Relaxed structures from a DFT study of interstitial H in amorphous Ga-Zn oxide (Ga:Zn = 2:1)

They can include metastable forms and reference structures, such as a clean host or a free molecule. Learned potentials proposed many of the starting structures, and made any amorphous part.

A periodic cell (Ga48HO96Zn24, charge -1), relaxed in r2SCAN:
169
Lattice="12.7984 0 0 0 12.7984 0 0 0 12.7984" pbc="T T T"
O 5.917 6.759 0.05
O 0.522 0.405 0.06
Ga 12.617 4.773 0.142
O 7.692 9.338 0.125
Ga 8.488 3.334 0.315
O 6.712 4.103 0.374
O 10.611 1.446 0.62
O 5.172 10.969 0.709
Ga 9.68 12.649 0.85
Zn 12.54 7.962 0.869
Ga 3.541 1.41 1.019
Zn 3.107 4.674 1.038
O 9.029 6.57 0.973
Ga 4.558 7.48 1.043
O 5.432 1.51 1.082
O 9.974 4.056 1.124
O 7.791 12.746 1.108
Zn 7.148 5.918 1.197
O 12.58 3.257 1.267
Zn 9.043 8.536 1.349
Ga 6.486 9.932 1.42
O 2.616 2.886 1.629
O 12.155 6.08 1.569
O 10.923 8.975 1.735
Ga 10.968 2.704 1.94
Ga 6.076 3.064 1.867
Zn 0.95 12.594 1.921
O 2.842 0.054 1.989
O 3.855 6.134 2.081
O 7.842 2.702 2.17
Zn 10.342 5.645 2.196
Zn 4.069 11.481 2.249
O 5.583 8.516 2.251
O 1.054 7.907 2.353
O 10.63 12.154 2.409
Ga 11.455 10.556 2.622
O 0.497 10.775 2.572
Ga 1.089 2.867 2.672
O 7.574 10.584 2.773
Ga 7.165 12.406 2.825
O 0.211 1.277 2.884
O 4.866 3.73 3.035
O 6.72 5.782 3.052
O 3.407 9.856 3.079
Ga 0.485 6.322 3.206
Ga 1.625 9.416 3.192
O 5.409 12.353 3.423
O 0.562 4.447 3.498
O 8.637 8.091 3.489
O 10.335 2.291 3.585
Ga 4.926 5.675 3.585
Zn 10.563 8.163 3.681
Zn 11.463 0.695 3.927
Ga 8.508 2.368 3.872
Ga 4.75 8.91 3.932
O 9.614 5.391 3.991
O 8.07 0.545 4.09
Ga 8.035 6.386 4.166
O 11.84 6.936 4.289
O 11.038 9.902 4.317
Zn 7.746 9.561 4.491
O 4.563 7.251 4.646
O 2.255 2.943 4.651
Ga 4.084 3.181 4.673
O 1.581 6.275 4.814
Ga 4.573 0 4.986
O 1.726 9.203 5.031
O 2.742 12.485 5.012
O 5.892 9.749 5.069
O 7.71 3.28 5.194
O 5.08 1.793 5.332
O 4.47 4.869 5.292
Ga 10.94 5.676 5.285
Ga 1.181 4.496 5.358
Zn 1.663 1.224 5.517
O 12.574 1.226 5.49
Zn 8.466 12.492 5.747
O 7.392 6.719 5.788
Zn 1.946 10.951 5.804
O 10.455 12.257 5.757
O 12.112 4.463 5.962
Ga 1.448 7.677 5.995
Ga 11.177 10.554 5.996
Ga 4.335 6.423 6.334
O 7.999 10.649 6.294
Ga 6.641 2.397 6.353
O 0.107 10.752 6.581
O 4.963 12.03 6.599
O 10.144 6.612 6.711
Ga 11.518 0.592 6.772
Ga 6.061 10.573 6.788
O 7.638 0.931 7.046
O 1.925 4.53 7.12
O 2.873 7.239 7.117
O 2.471 1.524 7.313
Ga 8.332 6.427 7.274
O 0.176 7.612 7.304
O 10.345 9.574 7.33
O 10.393 1.901 7.371
Zn 11.435 3.494 7.414
Ga 11.23 7.909 7.588
O 4.94 9.275 7.741
Zn 3.626 0.111 7.825
O 5.88 3.163 7.821
O 5.47 6.344 7.798
O 2.448 11.088 7.897
Ga 2.063 3.056 8.179
Ga 8.726 10.669 8.188
O 12.497 12.793 8.178
Ga 8.999 1.137 8.286
Ga 0.587 11.181 8.313
Zn 1.872 6.17 8.418
O 7.884 7.958 8.359
O 8.029 5.115 8.508
Ga 5.99 7.941 8.533
O 6.858 11.002 8.527
O 0.202 2.841 8.725
O 9.614 12.248 8.724
Ga 3.566 9.933 8.844
Zn 6.043 4.804 8.939
O 10.698 4.257 9.081
O 4.92 0.556 9.222
Zn 6.287 2.043 9.307
O 10.866 7.597 9.357
Ga 0.159 1.146 9.51
O 8.333 2.277 9.562
Ga 8.973 4.045 9.644
Ga 9.193 8.197 9.742
O 0.586 5.587 9.777
Ga 5.83 11.842 9.815
O 2.795 3.261 9.864
O 2.484 8.843 9.909
O 12.726 10.591 9.899
O 1.744 0.429 10.008
Ga 12.271 4.159 9.988
O 3.2 6.129 10.039
O 9.025 9.99 9.96
O 5.516 8.051 10.298
O 4.41 10.77 10.26
Zn 10.753 11.878 10.404
Zn 3.833 1.722 10.541
Zn 12.323 7.042 10.573
O 11.56 0.866 10.654
Ga 3.734 7.669 10.795
Ga 1.09 9.654 11.003
Ga 2.608 4.715 11.056
H 8.351 1.925 11.184
O 5.77 2.141 11.213
O 8.644 7.25 11.169
O 6.85 12.179 11.3
Ga 5.729 4.122 11.389
O 8.851 4.389 11.471
O 12.488 3.299 11.569
Zn 8.253 10.828 11.63
Zn 6.882 7.882 11.681
Ga 1.843 12.629 11.732
O 11.406 5.772 11.795
O 0.162 8.343 11.842
O 2.048 10.829 12.046
O 3.397 0.736 12.124
Ga 9.615 5.963 12.072
Zn 3.962 10.364 12.149
O 8.26 1.759 12.16
O 4.047 4.234 12.173
O 9.933 11.595 12.175
Ga 12.075 1.623 12.288
Ga 6.604 0.829 12.477
O 3.645 8.361 12.504
O 1.592 5.172 12.57

A periodic cell (Ga48HO96Zn24, charge -1), relaxed in HSE06:
169
Lattice="12.7984 0 0 0 12.7984 0 0 0 12.7984" pbc="T T T"
O 0.52 0.407 0.054
Ga 12.615 4.776 0.14
O 5.926 6.764 0.062
O 7.689 9.336 0.133
Ga 8.472 3.341 0.304
O 6.708 4.102 0.379
O 10.612 1.441 0.61
O 5.165 10.952 0.718
Zn 12.547 7.968 0.875
Ga 9.682 12.648 0.854
Ga 3.54 1.41 1.017
Zn 3.106 4.672 1.029
O 9.03 6.572 0.968
Ga 4.562 7.475 1.043
O 5.43 1.513 1.074
O 9.952 4.058 1.116
O 7.798 12.752 1.113
Zn 7.149 5.915 1.206
O 12.562 3.266 1.272
Zn 9.049 8.534 1.349
Ga 6.48 9.923 1.42
O 2.623 2.886 1.634
O 12.16 6.08 1.566
O 10.924 8.984 1.743
Ga 10.944 2.712 1.915
Ga 6.075 3.058 1.868
Zn 0.963 12.591 1.913
O 2.853 0.046 1.971
O 3.864 6.128 2.076
O 7.836 2.7 2.167
Zn 10.343 5.646 2.187
O 5.57 8.517 2.251
Zn 4.077 11.478 2.262
O 1.058 7.906 2.361
O 10.645 12.153 2.4
Ga 11.466 10.559 2.625
O 0.503 10.768 2.563
Ga 1.085 2.878 2.653
O 7.557 10.582 2.773
Ga 7.164 12.402 2.823
O 0.25 1.28 2.886
O 4.878 3.728 3.042
O 6.721 5.793 3.06
O 3.405 9.856 3.096
Ga 0.481 6.325 3.207
Ga 1.626 9.414 3.196
O 5.413 12.363 3.429
O 0.594 4.456 3.488
O 8.641 8.092 3.498
O 10.332 2.288 3.559
Ga 4.928 5.675 3.583
Zn 10.566 8.187 3.696
Zn 11.488 0.72 3.903
Ga 8.508 2.352 3.861
Ga 4.748 8.907 3.934
O 9.618 5.399 3.987
O 8.077 0.532 4.084
Ga 8.041 6.388 4.166
O 11.826 6.928 4.274
O 11.063 9.917 4.325
Zn 7.73 9.558 4.493
O 4.559 7.25 4.641
O 2.263 2.955 4.671
Ga 4.087 3.189 4.675
O 1.561 6.28 4.822
Ga 4.575 0.008 4.987
O 1.714 9.207 5.032
O 2.752 12.485 5.023
O 5.881 9.742 5.078
O 7.721 3.257 5.187
O 5.08 1.799 5.33
O 4.465 4.877 5.285
Ga 10.941 5.674 5.28
Ga 1.182 4.501 5.356
Zn 1.67 1.232 5.511
O 12.578 1.176 5.482
O 7.411 6.713 5.789
Zn 1.946 10.951 5.815
O 10.441 12.235 5.801
Zn 8.467 12.489 5.75
O 12.105 4.45 5.945
Ga 1.443 7.683 5.997
Ga 11.185 10.548 6.011
Ga 6.647 2.391 6.346
Ga 4.327 6.428 6.325
O 7.985 10.648 6.308
O 0.11 10.755 6.598
O 4.972 12.038 6.595
O 10.152 6.601 6.713
Ga 11.519 0.577 6.772
Ga 6.056 10.578 6.793
O 7.651 0.938 7.044
O 1.911 4.527 7.125
O 2.867 7.236 7.108
O 2.465 1.528 7.319
Ga 8.342 6.424 7.273
O 0.166 7.616 7.292
O 10.34 9.56 7.323
O 10.407 1.893 7.372
Zn 11.435 3.498 7.42
Ga 11.227 7.905 7.59
Zn 3.632 0.118 7.821
O 5.893 3.153 7.814
O 5.463 6.353 7.784
O 4.946 9.282 7.754
O 2.456 11.089 7.906
Ga 2.058 3.056 8.181
Ga 8.711 10.681 8.193
O 12.492 12.789 8.182
Ga 9.008 1.143 8.28
Ga 0.598 11.188 8.323
Zn 1.868 6.162 8.416
O 7.88 7.941 8.363
O 8.04 5.108 8.497
Ga 5.989 7.938 8.528
O 6.849 11.02 8.529
O 0.202 2.84 8.734
O 9.596 12.253 8.739
Zn 6.047 4.806 8.907
Ga 3.572 9.938 8.853
O 10.698 4.245 9.091
O 4.921 0.558 9.228
Zn 6.297 2.04 9.305
O 10.859 7.604 9.355
Ga 0.156 1.144 9.505
O 8.342 2.275 9.56
Ga 8.971 4.044 9.643
Ga 9.189 8.199 9.736
O 0.567 5.59 9.773
Ga 5.826 11.847 9.823
O 2.791 3.264 9.861
O 2.498 8.849 9.916
O 12.748 10.581 9.896
O 1.729 0.422 10.01
Ga 12.272 4.156 9.993
O 3.184 6.132 10.043
O 8.997 9.985 9.952
O 5.516 8.036 10.291
O 4.42 10.767 10.266
Zn 10.729 11.907 10.413
Zn 3.84 1.73 10.545
Zn 12.311 7.043 10.58
O 11.566 0.872 10.654
Ga 3.737 7.666 10.79
Ga 1.097 9.652 11.006
Ga 2.614 4.712 11.055
H 8.351 1.926 11.184
O 5.774 2.142 11.213
O 8.652 7.257 11.168
O 6.841 12.181 11.309
Ga 5.731 4.121 11.385
O 8.842 4.398 11.466
O 12.475 3.3 11.574
Zn 8.246 10.824 11.636
Zn 6.884 7.868 11.677
Ga 1.839 12.631 11.729
O 11.398 5.773 11.804
O 0.168 8.345 11.843
O 2.049 10.835 12.041
O 3.375 0.76 12.122
Ga 9.61 5.965 12.07
O 8.256 1.766 12.156
O 4.051 4.242 12.166
Zn 3.958 10.354 12.152
O 9.923 11.597 12.177
Ga 12.075 1.622 12.284
Ga 6.606 0.833 12.476
O 3.655 8.347 12.5
O 1.589 5.153 12.561

A periodic cell (Ga48O96Zn24), relaxed in r2SCAN:
168
Lattice="12.7984 0 0 0 12.7984 0 0 0 12.7984" pbc="T T T"
Ga 6.809 0.61 0.01
O 7.694 9.332 0.047
Ga 8.339 3.276 0.211
Ga 12.48 4.776 0.178
O 10.557 1.412 0.562
O 6.659 4.17 0.653
O 5.284 10.95 0.737
Ga 3.53 1.466 0.926
Zn 12.596 7.927 0.876
Zn 9.292 8.655 0.88
Ga 9.8 12.548 0.871
O 5.426 1.526 1.016
O 9.025 6.674 1.013
Ga 4.583 7.397 0.978
O 9.792 4.095 1.067
Zn 2.873 4.754 1.102
O 12.445 3.255 1.31
O 7.926 12.521 1.253
Zn 7.212 6.016 1.365
Ga 6.562 9.861 1.432
O 2.592 2.905 1.607
O 12.081 6.083 1.598
O 2.917 12.766 1.704
Ga 10.774 2.735 1.845
O 10.934 8.954 1.76
Zn 1.023 12.528 1.769
Ga 6.091 2.96 2.032
O 3.902 6.102 2.065
O 7.83 2.517 2.225
Zn 10.285 5.664 2.229
O 5.668 8.385 2.164
Zn 4.125 11.471 2.234
O 1.112 7.85 2.33
O 0.589 10.709 2.422
O 10.769 12.114 2.413
Ga 1.03 2.851 2.604
Ga 11.57 10.506 2.656
O 0.425 1.175 2.862
O 7.614 10.385 2.867
O 3.478 9.798 2.989
Ga 7.245 12.205 2.968
O 4.853 3.7 3.119
Ga 1.692 9.385 3.135
O 6.743 5.769 3.173
Ga 0.478 6.313 3.209
O 10.379 2.212 3.522
O 0.673 4.451 3.466
O 5.457 12.253 3.452
Ga 4.927 5.632 3.599
Zn 11.616 0.692 3.804
Zn 10.485 8.193 3.768
Ga 8.572 2.226 3.881
Ga 4.812 8.896 3.875
O 9.658 5.249 4.021
O 8.643 7.913 4.077
O 8.145 0.405 4.16
O 11.827 6.929 4.266
Ga 8.064 6.161 4.37
O 11.268 9.847 4.356
O 4.568 7.25 4.586
Zn 7.696 9.446 4.666
O 2.286 2.971 4.782
Ga 4.1 3.177 4.78
O 1.58 6.3 4.828
O 1.698 9.252 4.973
O 2.74 12.45 4.971
Ga 4.557 12.714 4.99
O 5.832 9.756 5.123
O 5.097 1.698 5.197
O 7.739 3.134 5.172
Ga 10.996 5.644 5.271
O 12.626 1.182 5.419
Ga 1.216 4.505 5.373
O 4.497 4.895 5.361
Zn 1.716 1.221 5.553
O 10.534 12.156 5.772
Zn 8.601 12.338 5.784
Zn 1.963 10.957 5.872
O 12.145 4.42 5.953
O 7.454 6.04 6.05
Ga 1.389 7.748 5.953
Ga 11.342 10.512 6.059
Ga 6.689 2.079 6.204
Ga 4.158 6.532 6.268
O 7.965 10.567 6.409
Ga 11.516 0.621 6.685
O 10.252 6.61 6.722
O 4.99 12.126 6.676
O 0.226 10.691 6.759
Ga 6.053 10.643 6.88
O 7.697 0.754 7.017
O 2.812 7.412 7.095
O 1.918 4.636 7.159
O 10.37 1.912 7.271
Zn 6.388 4.837 7.282
O 0.209 7.516 7.335
O 10.401 9.538 7.316
O 2.515 1.621 7.363
Zn 11.383 3.516 7.427
Ga 8.562 6.444 7.426
O 5.873 3.07 7.496
Ga 11.296 7.939 7.624
O 5.354 6.437 7.666
O 4.989 9.338 7.812
O 2.556 11.226 7.914
Zn 3.736 0.298 7.973
O 12.451 0.058 8.12
Ga 2.029 3.152 8.209
Ga 8.696 10.739 8.245
Ga 9.03 1.125 8.265
Zn 1.767 6.292 8.379
O 7.912 7.968 8.36
Ga 0.727 11.389 8.449
Ga 5.993 7.911 8.502
O 7.979 5.161 8.581
O 6.857 11.149 8.617
O 0.149 2.896 8.723
O 9.657 12.257 8.752
Ga 3.627 10.07 8.881
O 10.635 4.29 9.101
Zn 6.376 2.387 9.224
O 5.053 0.857 9.382
O 8.306 2.338 9.38
O 10.877 7.578 9.376
Ga 0.089 1.194 9.466
Ga 8.899 4.036 9.682
O 1.599 0.235 9.844
Ga 9.224 8.224 9.756
O 2.592 3.403 9.942
O 0.577 5.587 9.883
O 2.51 9.004 9.937
O 12.7 10.659 9.938
Ga 5.864 12.055 9.887
Ga 12.204 4.181 10.008
O 3.085 6.269 9.99
O 9.045 10.005 9.958
O 5.526 8.013 10.274
O 4.447 10.944 10.284
Zn 10.877 11.809 10.395
O 11.521 0.879 10.628
Zn 4.061 2.316 10.631
O 5.67 3.467 10.639
Zn 12.306 7.079 10.652
Ga 3.708 7.762 10.74
Ga 2.347 4.933 11.023
Ga 1.099 9.773 11.053
O 8.698 7.354 11.244
O 6.82 12.147 11.442
O 8.617 4.49 11.472
O 12.372 3.331 11.6
Zn 6.877 7.902 11.637
Zn 8.277 10.883 11.566
Ga 1.946 12.758 11.615
O 11.319 5.802 11.815
O 3.385 1.08 11.936
O 0.194 8.41 11.865
Ga 5.601 4.669 11.968
O 2.129 10.955 12.038
O 7.942 1.804 12.133
Ga 9.539 5.943 12.115
O 3.827 4.614 12.226
Zn 4.035 10.441 12.161
O 10.004 11.485 12.195
Ga 12.043 1.614 12.253
O 3.771 8.389 12.479
O 1.411 5.283 12.629
O 5.955 6.526 12.698
O 0.591 0.486 12.759
